Relaxed structures: amorphous Ge9Te71S20

A learned potential made each cell by melting and quenching, and DFT then relaxed it at 0 K.

A cell of the glass, with its volume free (9 Ge, 20 S and 71 Te atoms), relaxed in r2SCAN+rVV10:
100
Lattice="15.0695 0 0 0 15.0695 0 0 0 15.0695" pbc="T T T"
Te 2.622 6.832 0.182
Te 10.163 7.336 0.327
Te 3.034 10.447 0.279
S 7.403 1.881 0.365
Te 2.863 0.529 0.549
Te 1.839 4.237 0.495
Te 5.635 12.228 1.018
Te 6.233 7.942 1.309
Te 6.888 5.246 1.435
S 7.919 13.202 1.38
Te 3.923 2.818 1.742
Ge 7.779 0.287 1.843
Te 10.372 5.037 1.817
Te 13.17 4.875 1.895
Te 9.054 9.395 1.917
Te 13.747 8.168 2.237
S 9.877 0.661 2.642
Te 14.364 10.899 2.586
Te 11.083 11.341 2.632
Te 14.036 0.164 2.679
Te 2.094 10.608 2.859
S 6.31 0.937 3.421
Te 2.403 7.397 3.381
Te 0.548 2.141 3.746
Te 5.022 8.627 3.723
Te 3.074 4.81 4.174
S 4.988 12.678 4.361
Ge 9.486 0.438 4.806
Te 13.282 7.415 4.836
Ge 6.245 14.374 4.949
Te 7.78 9.69 5.044
S 12.17 3.822 5.331
Te 11.189 10.72 5.315
S 8.332 13.695 5.411
S 8.85 2.421 5.684
S 11.49 0.333 5.834
Ge 14.24 3.032 5.758
Te 7.282 6.875 5.776
Te 0.496 8.633 5.885
Te 9.904 6.256 6.117
Te 2.981 12.629 6.077
Te 3.211 0.563 6.251
Te 13.669 11.634 6.329
Ge 10.926 2.386 6.521
Te 3.467 9.715 6.456
S 0.424 4.627 6.705
S 5.564 0.446 6.762
Te 3.915 5.999 6.781
Te 6.007 4.16 6.953
Te 6.607 10.729 7.38
S 14.219 1.612 7.504
Te 10.616 8.201 7.985
Te 12.616 13.337 8.236
Te 1.163 12.288 8.439
Ge 0.287 3.287 8.501
S 8.845 0.212 8.594
S 10.998 3.037 8.658
Te 9.093 11.258 8.688
Te 12.746 6.337 8.787
Te 14.881 8.096 8.793
Te 1.996 0.101 8.989
Te 2.798 10.046 9.214
Te 7.201 8.081 9.251
S 2.226 2.632 9.354
Te 4.551 7.311 9.405
Te 5.871 4.117 9.799
Ge 8.214 13.444 9.762
Ge 10.182 1.363 9.935
Te 5.629 13.222 9.918
S 14.244 4.308 10.146
Te 5.552 0.951 10.252
Te 12.139 11.491 10.284
Te 8.207 5.667 10.478
S 12.029 0.273 10.67
Te 10.224 7.969 11.147
Te 1.453 5.16 11.205
Te 0.28 14.663 11.475
S 9.234 2.354 11.687
Ge 11.202 13.502 11.694
Te 0.971 10.983 11.821
Te 0.308 7.607 11.912
S 8.978 13.641 11.853
S 0.359 1.72 12.429
Te 3.687 6.734 12.594
Te 6.337 9.692 12.577
Te 2.485 13.259 12.586
Te 11.237 3.328 12.845
Te 9.117 9.854 12.806
Te 3.686 1.114 12.939
Te 12.927 6.722 12.915
Te 5.238 4.344 12.973
Te 6.526 1.178 13.078
Te 5.806 12.298 13.32
Te 7.58 5.65 13.744
Te 12.298 10.43 13.853
Te 11.797 13.141 14.188
Te 13.82 4.462 14.272
Te 0.037 10.553 14.457
Te 11.622 1.364 14.755
Te 14.477 1.041 15.026

A cell of the glass, with its volume free (9 Ge, 20 S and 71 Te atoms), relaxed in r2SCAN+rVV10:
100
Lattice="15.0316 0 0 0 15.0316 0 0 0 15.0316" pbc="T T T"
Te 13.604 11.022 0.173
Ge 8.071 5.018 0.368
S 3.377 5.32 0.442
Te 10.844 10.955 0.373
S 0.219 7.139 0.614
Te 5.299 10.465 0.783
S 6.507 3.537 1.054
S 13.081 1.577 1.269
Te 7.839 9.854 1.694
S 12.538 5.147 1.751
Ge 1.687 5.944 1.789
Ge 4.966 4.879 1.979
S 9.013 6.3 1.973
Te 10.277 13.594 1.988
Te 3.659 13.59 2.136
Te 1.465 0.206 2.222
S 0.786 4.051 2.534
S 5.646 6.911 2.538
Ge 12.428 3.097 2.667
S 11.912 8.502 2.65
Te 9.904 2.479 2.944
Te 14.096 9.628 2.865
Te 12.931 13.896 2.967
Ge 12.329 6.487 3.51
S 2.359 7.14 3.534
Te 4.842 10.341 3.614
Te 8.617 11.933 3.619
S 4.124 3.749 3.702
Ge 9.264 4.869 3.666
Te 2.174 11.238 3.727
Ge 14.943 4.597 4.507
Ge 6.354 6.585 4.621
Te 13.287 11.713 4.567
S 13.397 3.014 4.731
Ge 3.158 5.466 4.778
S 14.158 6.657 4.773
S 7.414 4.628 4.907
S 10.779 5.847 4.979
Te 7.849 8.611 5.188
Te 7.29 0.692 5.262
S 1.546 4.568 6.072
S 4.645 6.454 6.119
Te 0.866 14.518 6.062
Te 2.895 1.302 6.349
S 4.517 11.072 6.314
Te 8.669 12.962 6.515
Te 1.872 10.436 6.681
Te 5.07 14.597 6.783
Te 9.007 1.859 7.068
Te 11.035 14.888 7.059
Te 10.379 10.885 7.315
Te 14.184 9.771 7.505
Te 5.262 3.413 7.829
Te 7.678 7.695 7.858
Te 13.201 1.568 7.976
Te 9.512 5.545 8.126
Te 12.846 12.17 8.221
Te 5.492 10.189 8.291
Te 0.559 14.078 8.836
Te 3.142 12.893 9.014
Te 3.134 8.82 9.053
Te 13.411 5.45 9.282
Te 5.568 1.153 9.446
Te 1.173 3.202 9.382
Te 3.48 4.704 9.534
Te 11.291 7.328 9.57
Te 11.697 3.086 9.78
Te 9.193 10.032 9.91
Te 0.161 7.891 10.068
Te 7.814 4.208 10.46
Te 6.252 6.553 10.767
Te 10.976 14.498 10.75
Te 1.786 1.209 11.304
Te 3.97 13.793 11.627
Te 8.355 0.877 11.653
Te 3.945 9.268 11.849
Te 5.904 2.576 11.941
Te 12.91 8.55 11.94
Te 9.619 12.041 11.85
Te 10.31 5.288 11.985
Te 1.562 6.366 12.01
Te 5.569 11.462 11.963
Te 0.951 12.113 12.087
Te 13.502 2.714 12.396
Te 13.21 11.911 12.435
Te 8.34 9.439 12.741
Te 13.07 5.438 12.978
S 5.65 5.988 13.068
Te 12.474 14.554 13.117
Te 2.658 2.943 13.243
Te 10.648 8.403 13.906
Te 1.627 8.314 14.009
Te 10.004 3.67 14.253
Te 8.761 0.629 14.372
S 7.015 6.749 14.369
Te 0.742 14.608 14.593
Te 0.168 2.616 14.677
Te 1.869 11.915 14.722
Te 4.775 14.931 14.83
Te 7.089 13.447 14.856

A cell of the glass, with its volume free (9 Ge, 20 S and 71 Te atoms), relaxed in r2SCAN+rVV10:
100
Lattice="14.9184 0 0 0 14.9184 0 0 0 14.9184" pbc="T T T"
Te 4.633 1.647 0.047
Te 3.093 4.594 0.032
Te 12.637 7.601 0.01
Te 3.657 8.296 0.09
Te 9.874 3.598 0.32
S 7.93 7.519 0.476
Te 1.541 13.461 0.503
Te 5.422 13.995 0.517
Te 9.454 12.487 0.927
Te 5.362 10.303 1.44
Te 13.632 14.05 1.427
S 9.948 10.246 1.696
S 1.338 10.791 1.724
Te 13.597 3.297 1.987
Ge 8.544 3.25 2.596
S 10.552 6.404 2.582
Ge 8.352 6.868 2.564
S 7.352 1.461 2.669
Te 10.924 14.645 2.782
Te 3.411 0.526 3.064
S 14.603 8.017 3.15
S 7.263 5.022 3.213
Te 3.479 8.314 3.209
Te 4.001 5.566 3.331
Te 6.803 12.064 3.325
Ge 0.147 10.236 3.425
S 13.098 11.357 3.475
Ge 8.699 10.352 3.558
Te 14.588 1.345 3.711
Te 1.525 4.585 3.995
S 10.251 3.049 4.103
S 7.872 8.352 4.19
Ge 10.779 5.172 4.441
Te 5.054 2.263 4.712
S 12.996 5.181 4.82
Ge 13.509 7.37 4.97
Te 12.427 0.167 5.058
Te 1.97 14.275 5.082
Ge 11.963 10.564 5.206
S 9.881 11.369 5.19
Te 3.14 11.722 5.225
Te 8.459 0.136 5.313
S 11.542 8.384 5.283
S 1.071 10.534 5.506
Te 3.566 8.441 6.147
S 9.564 5.914 6.166
Te 6.008 14.285 6.469
Te 1.675 4.527 6.712
Te 5.51 6.633 6.905
S 14.708 7.641 6.852
Te 6.654 11.586 6.94
Te 3.567 2.468 7.013
Te 12.797 11.399 7.541
Te 10.037 14.444 7.511
S 11.661 3.013 7.606
Ge 9.816 4.287 7.702
Te 7.573 2.994 7.95
Te 7.48 8.159 8
Te 14.453 0.616 8.274
Te 12.845 7.059 8.293
Te 0.978 13.164 8.421
Te 10.652 10.146 8.749
Te 3.594 14.143 8.654
Te 8.431 11.823 9.124
Te 2.985 7.149 9.356
S 13.945 5.269 9.499
Ge 12.132 3.947 9.626
S 10.323 5.338 9.627
Te 8.646 0.95 9.726
Te 4.695 11.575 9.67
Te 1.136 2.26 9.889
Te 6.609 5.081 10.31
Te 6.625 9.255 10.508
Te 0.926 10.493 10.545
Te 12.339 13.998 10.453
Te 4.721 2.988 10.959
Te 1.109 7.851 11.335
Te 2.52 0.403 11.397
S 12.314 2.666 11.353
Te 4.883 7.062 11.493
Te 12.496 10.095 11.536
Te 9.809 13.727 11.707
Te 9.277 7.602 12.035
Te 3.068 11.604 11.962
Te 2.78 4.585 12.111
Te 14.156 13.953 12.515
Te 7.494 1.733 12.588
Te 11.712 6.13 12.828
Te 6.01 13.145 12.822
Te 10.091 10.118 12.868
Te 14.101 4.127 12.958
Te 8.156 4.441 13.089
Te 14.212 9.572 13.692
Te 9.883 0.823 13.866
Te 6.838 10.728 13.912
Te 1.871 1.173 14.283
Te 11.976 12.943 14.306
Te 13.469 1.728 14.589
Te 0.509 5.889 14.898
Te 5.715 6.408 14.878

A cell of the glass, with its volume free (9 Ge, 20 S and 71 Te atoms), relaxed in r2SCAN+rVV10:
100
Lattice="14.9259 0 0 0 14.9259 0 0 0 14.9259" pbc="T T T"
S 4.947 6.987 0.347
Te 2.2 11.422 0.347
Te 13.316 4.936 0.406
Te 11.645 7.207 0.474
Te 5.898 2.331 0.634
S 11.347 10.8 0.771
Te 9.218 14.203 1.149
Te 14.161 13.098 1.283
Te 13.032 0.76 1.522
Te 8.381 5.305 1.644
Te 6.835 7.698 1.752
Te 3.455 2.85 1.94
Te 9.269 11.148 1.935
Te 11.49 3.521 2.097
Te 6.277 13.953 2.186
Te 3.03 9.318 2.424
Te 5.592 10.665 2.376
Te 0.929 7.095 2.764
Te 13.63 8.66 2.966
Te 3.856 5.347 3.082
Te 3.479 13.857 3.066
Te 0.327 3.996 3.611
Te 9.64 8.146 3.585
Te 0.34 1.054 3.894
Te 0.786 12.391 4.11
Te 12.823 12.008 4.217
Te 11.089 14.663 4.275
S 9.294 1.675 4.393
Te 12.722 4.53 4.405
S 7.42 13.473 4.549
S 5.691 1.772 4.968
Te 7.579 4.63 5.005
Te 9.056 10.409 5.115
Ge 3.977 0.287 5.182
Te 5.922 10.094 5.152
Ge 7.582 0.582 5.356
Te 3.173 9.042 5.502
S 2.168 1.571 5.61
Te 9.745 6.192 5.635
Te 12.926 8.13 5.7
Te 13.173 0.786 5.819
Te 3.588 4.743 5.793
Te 1.113 10.851 6.418
Te 5.781 6.136 6.586
Te 0.045 6.662 6.715
S 4.405 13.639 6.743
Te 12.606 11.552 6.952
Te 10.69 13.648 7.436
Te 8.34 9.06 7.601
Te 11.007 2.918 7.829
Te 0.247 3.208 7.9
Te 7.085 11.522 7.931
Te 7.84 0.234 7.969
Te 3.807 8.369 8.251
S 4.149 1.828 8.388
S 1.376 14.212 8.428
Ge 3.585 14.59 8.582
Te 8.483 2.786 8.831
Te 11.684 6.66 8.855
Te 0.937 8.392 8.855
Ge 0.598 1.12 9.402
Te 4.093 11.282 9.56
Te 12.904 9.146 9.818
S 14.092 4.061 9.889
S 3.539 4.77 9.863
Ge 12.434 2.547 10.027
S 13.482 0.516 10.117
Te 10.759 12.967 10.165
Ge 3.623 2.601 10.4
Te 14.393 11.762 10.422
S 4.446 13.659 10.387
Te 9.563 6.218 10.526
Te 8.067 12.322 10.521
Te 8.672 8.937 10.753
Te 1.864 10.522 11.148
S 1.767 1.7 11.242
S 5.349 1.99 11.685
Ge 3.02 5.763 11.792
S 4.233 7.663 11.843
S 11.31 2.947 11.876
S 0.887 6.301 11.937
Te 10.163 0.657 12.378
S 6.762 5.105 12.537
Te 12.559 8.202 12.598
Te 1.668 13.362 13
Ge 5.882 7.069 13.243
Ge 5.322 3.548 13.294
Te 10.841 10.866 13.272
Te 13.841 12.578 13.316
Te 7.777 8.854 13.415
S 3.271 4.396 13.545
Te 8.787 12.962 13.573
Te 14.778 9.426 13.987
Te 4.779 11.252 14.114
Te 9.667 5.624 14.163
Te 14.522 1.915 14.304
Te 5.194 14 14.323
Te 0.925 6.809 14.4
Te 9.138 1.887 14.701
Te 1.988 0.673 14.75

A cell of the glass, with its volume free (9 Ge, 20 S and 71 Te atoms), relaxed in r2SCAN+rVV10:
100
Lattice="15.0296 0 0 0 15.0296 0 0 0 15.0296" pbc="T T T"
S 3.061 12.022 0.27
Te 11.874 14.742 0.586
Te 0.314 9.08 0.678
Te 8.236 6.726 0.934
Te 14.764 5.077 1.312
Te 5.351 3.821 1.447
Te 7.313 9.435 1.424
Te 8.913 13.483 1.424
Te 1.469 2.937 1.455
Te 2.332 6.762 1.516
S 4.093 8.692 1.453
Ge 2.471 10.242 1.565
Te 10.099 10.482 1.624
Te 9.806 3.385 1.789
Te 6.424 12.469 2.084
Te 7.355 2.056 2.312
Te 2.973 14.832 2.384
Te 0.479 0.758 2.991
Te 6.26 6.082 3.03
Te 10.786 7.933 3.016
Te 14.393 12.204 3.226
Te 11.985 0.38 3.289
S 2.2 10.994 3.61
Te 11.721 12.675 4.111
Te 4.848 0.764 4.296
Te 12.918 5.146 4.287
Te 7.504 8.565 4.375
Te 2.03 6.827 4.48
Te 4.698 9.449 4.518
Te 14.538 9.753 4.545
Te 3.744 3.301 4.657
Te 8.111 4.279 4.662
Te 0.542 4.538 4.837
Te 6.561 12.625 4.975
Te 8.557 14.85 5.007
Te 11.838 9.511 5.089
Te 10.273 2.327 5.665
Te 9.19 6.415 6.072
Te 8.653 11.774 6.628
S 0.295 13.08 6.62
Te 6.826 0.93 6.938
S 0.038 1.806 7.046
Te 12.35 4.719 6.984
Te 4.443 9.572 7.263
Te 4.312 3.569 7.354
S 4.873 7.018 7.506
Te 1.335 6.233 7.594
Te 3.783 12.634 7.621
Ge 14.624 14.793 7.885
Te 13.658 6.867 8.066
Te 7.693 9.614 8.083
S 12.396 14.667 8.06
Te 9.156 2.066 8.219
Te 1.17 11.545 8.238
S 3.503 1.57 8.395
Te 13.097 10.684 8.637
Te 8.661 5.853 8.744
Ge 1.345 1.91 8.865
Te 10.029 8.209 9.085
S 9.842 12.914 9.274
Ge 12.11 12.936 9.512
Ge 4.296 6.955 9.651
S 0.727 14.991 9.803
Te 11.984 2.545 9.854
Te 1.85 7.769 9.953
Te 5.007 11.873 9.967
S 1.008 3.732 10.095
S 4.796 4.869 10.365
S 5.796 8.282 10.641
Te 6.516 14.823 10.597
Te 7.426 2.449 10.967
Te 11.81 5.077 11.01
Te 9.101 11.426 10.99
Te 13.011 9.275 11.145
Te 10.652 0.557 11.554
Te 3.01 12.947 11.644
S 3.486 1.505 11.748
Te 12.782 13.736 11.906
Ge 1.782 2.901 12.04
Te 14.801 11.183 12.232
Te 9.464 4.819 12.534
Ge 4.595 4.893 12.6
Ge 4.876 8.497 12.646
S 2.73 9.102 12.808
S 0.061 1.837 13.042
Te 9.286 13.189 13.149
Te 6.642 14.073 13.228
S 2.448 4.677 13.263
Ge 3.617 11.111 13.347
S 5.785 10.415 13.363
Te 6.372 3.183 13.524
Te 9.855 7.536 13.471
Te 13.535 4.99 13.584
S 5.289 6.663 13.821
Te 1.102 14.832 13.931
Te 12.702 7.581 13.965
Te 3.613 0.986 14.166
S 10.724 10.116 14.441
Te 10.613 2.086 14.542
Te 14.195 11.561 14.972

A cell of the glass, with its volume free (9 Ge, 20 S and 71 Te atoms), relaxed in r2SCAN+rVV10:
100
Lattice="14.9892 0 0 0 14.9892 0 0 0 14.9892" pbc="T T T"
S 8.543 12.435 0.231
Te 6.984 5.09 0.306
Te 13.594 5.867 0.701
Te 4.952 13.496 0.903
Te 14.504 14.395 0.903
Te 5.866 8.921 1.386
Te 1.272 11.198 1.429
Te 6.842 0.485 1.605
Te 11.305 13.735 1.985
Te 14.234 1.939 2.118
Te 10.432 2.826 2.116
Te 11.052 9.187 2.166
Te 8.252 7.547 2.33
Te 4.706 5.425 2.671
Te 13.116 11.03 2.755
Te 13.953 4.846 3.432
S 2.828 14.875 3.356
Te 2.364 2.202 3.496
Te 2.063 5.829 3.549
Te 0.078 9.123 3.574
Te 11.128 4.937 3.738
Te 4.449 9.253 3.672
S 7.628 14.592 3.667
Te 5.242 2.981 3.885
Te 8.209 11.244 3.896
Te 11.018 0.491 4.126
Te 13.717 0.988 4.705
Te 5.283 11.745 4.773
Te 0.963 13.654 4.888
Te 8.1 8.577 4.963
Te 13.258 7.759 5.381
Te 5.875 14.947 5.437
Te 7.474 4.196 5.572
Te 11.605 9.976 5.652
S 13.867 12.467 5.968
Te 9.342 12.345 6.168
Te 1.763 6.007 6.383
Te 2.174 9.292 6.386
Te 2.837 12.106 6.399
Te 5.575 6.665 6.5
Te 13.725 4.056 7.115
Te 9.837 5.434 7.141
Te 11.184 2.927 7.248
Te 7.818 0.494 7.31
Te 3.813 4.367 7.517
Te 8.257 9.974 7.813
Ge 13.565 13.318 7.928
S 3.871 0.178 7.991
Te 4.411 8.768 8.001
Te 6.775 2.951 8.212
Te 10.921 9.063 8.266
S 13.139 0.532 8.363
Te 14.002 7.322 8.559
Te 2.237 1.935 8.655
Te 7.432 7.252 8.814
S 11.603 12.6 8.806
Te 0.035 9.86 8.875
S 0.375 12.992 9.252
S 6.226 12.971 9.495
Te 14.718 3.612 9.666
Ge 5.101 14.9 9.843
Te 10.538 5.046 9.872
Ge 11.811 14.539 9.913
Te 9.685 0.983 10.312
S 6.17 1.726 10.452
S 3.441 10.714 10.463
Te 9.691 7.482 10.803
Te 3.672 5.987 10.852
Te 0.086 6.124 10.911
S 13.531 10.362 10.899
Ge 4.868 12.237 11.115
Ge 14.286 12.43 11.148
Te 6.338 5.307 11.214
S 3.87 14.186 11.6
Te 2.522 2.959 11.667
S 9.427 12.51 11.692
S 12.85 14.038 11.833
Te 1.79 10.161 12.432
Te 0.724 0.943 12.537
Ge 9.144 14.593 12.497
S 0.859 12.51 12.711
Te 10.116 3.154 12.79
S 6.055 11.197 12.754
S 6.969 14.821 12.948
Te 12.784 7.502 13.132
Te 3.709 7.65 13.12
Te 6.084 3.436 13.334
S 9.221 9.278 13.609
Ge 9.724 11.445 13.612
Te 14.416 3.406 14.143
S 11.892 11.337 14.118
Ge 6.675 12.905 14.072
Te 10.634 0.77 14.387
Te 2.17 3.884 14.466
Ge 11.317 9.159 14.532
Te 14.827 9.346 14.624
Te 1.423 6.788 14.659
Te 2 0.07 14.839
Te 3.478 10.814 14.775
Te 9.857 4.88 14.971
